Relaxed surfaces of Be5Rh4Pd2 (I4/mmm)

Miller indices refer to the conventional cell with roughly a = 2.8 Å, c = 31.7 Å. A slab's termination, or an adsorbate's site, needn't be the most stable one. Unless it was free, the lattice is the bulk crystal's, which may come from another functional.

A (001) slab (5 Be, 2 Pd and 4 Rh atoms), relaxed in RPBE:
11
Lattice="2.8054 0 0 0 2.8054 0 0 0 28.303" pbc="T T F"
Pd 0 0 7.219
Be 1.403 1.403 8.65
Rh 0 0 9.986
Be 1.403 1.403 11.392
Rh 0 0 12.761
Be 1.403 1.403 14.152
Rh 0 0 15.542
Be 1.403 1.403 16.911
Rh 0 0 18.317
Be 1.403 1.403 19.653
Pd 0 0 21.084

A (001) slab with N added as an adsorbate (20 Be, 1 N, 8 Pd and 16 Rh atoms), relaxed in RPBE with the first 32 atoms held:
45
Lattice="5.6109 0 0 0 5.6109 0 0 0 28.303" pbc="T T F"
Pd 0 0 5.969
Pd 2.805 0 5.969
Pd 0 2.805 5.969
Pd 2.805 2.805 5.969
Be 1.403 1.403 7.4
Be 4.208 1.403 7.4
Be 1.403 4.208 7.4
Be 4.208 4.208 7.4
Rh 0 0 8.736
Rh 2.805 0 8.736
Rh 0 2.805 8.736
Rh 2.805 2.805 8.736
Be 1.403 1.403 10.142
Be 4.208 1.403 10.142
Be 1.403 4.208 10.142
Be 4.208 4.208 10.142
Rh 0 0 11.511
Rh 2.805 0 11.511
Rh 0 2.805 11.511
Rh 2.805 2.805 11.511
Be 1.403 1.403 12.902
Be 4.208 1.403 12.902
Be 1.403 4.208 12.902
Be 4.208 4.208 12.902
Rh 0 0 14.292
Rh 2.805 0 14.292
Rh 0 2.805 14.292
Rh 2.805 2.805 14.292
Be 1.403 1.403 15.661
Be 4.208 1.403 15.661
Be 1.403 4.208 15.661
Be 4.208 4.208 15.661
Rh 0.002 2.807 17.074
Rh 2.803 2.807 17.074
Rh 0.002 5.609 17.074
Rh 2.803 5.609 17.074
Be 4.208 1.403 18.336
Be 1.403 1.403 18.377
Be 1.403 4.208 18.427
Be 4.208 4.208 18.377
Pd 2.833 0.027 19.88
Pd 5.584 0.027 19.88
Pd 2.833 2.778 19.88
Pd 5.584 2.778 19.88
N 1.403 4.208 20.33

A (001) slab with O added as an adsorbate (20 Be, 1 O, 8 Pd and 16 Rh atoms), relaxed in RPBE with the first 32 atoms held:
45
Lattice="5.6109 0 0 0 5.6109 0 0 0 28.303" pbc="T T F"
Pd 0 0 5.969
Pd 2.805 0 5.969
Pd 0 2.805 5.969
Pd 2.805 2.805 5.969
Be 1.403 1.403 7.4
Be 4.208 1.403 7.4
Be 1.403 4.208 7.4
Be 4.208 4.208 7.4
Rh 0 0 8.736
Rh 2.805 0 8.736
Rh 0 2.805 8.736
Rh 2.805 2.805 8.736
Be 1.403 1.403 10.142
Be 4.208 1.403 10.142
Be 1.403 4.208 10.142
Be 4.208 4.208 10.142
Rh 0 0 11.511
Rh 2.805 0 11.511
Rh 0 2.805 11.511
Rh 2.805 2.805 11.511
Be 1.403 1.403 12.902
Be 4.208 1.403 12.902
Be 1.403 4.208 12.902
Be 4.208 4.208 12.902
Rh 0 0 14.292
Rh 2.805 0 14.292
Rh 0 2.805 14.292
Rh 2.805 2.805 14.292
Be 1.403 1.403 15.661
Be 4.208 1.403 15.661
Be 1.403 4.208 15.661
Be 4.208 4.208 15.661
Rh 0.007 0.007 17.074
Rh 2.798 0.007 17.074
Rh 0.007 2.798 17.074
Rh 2.798 2.798 17.074
Be 4.208 1.403 18.349
Be 1.403 4.208 18.349
Be 4.208 4.208 18.341
Be 1.403 1.403 18.484
Pd 2.892 2.892 19.888
Pd 5.524 2.892 19.888
Pd 2.892 5.524 19.888
Pd 5.524 5.524 19.888
O 1.403 1.403 20.135
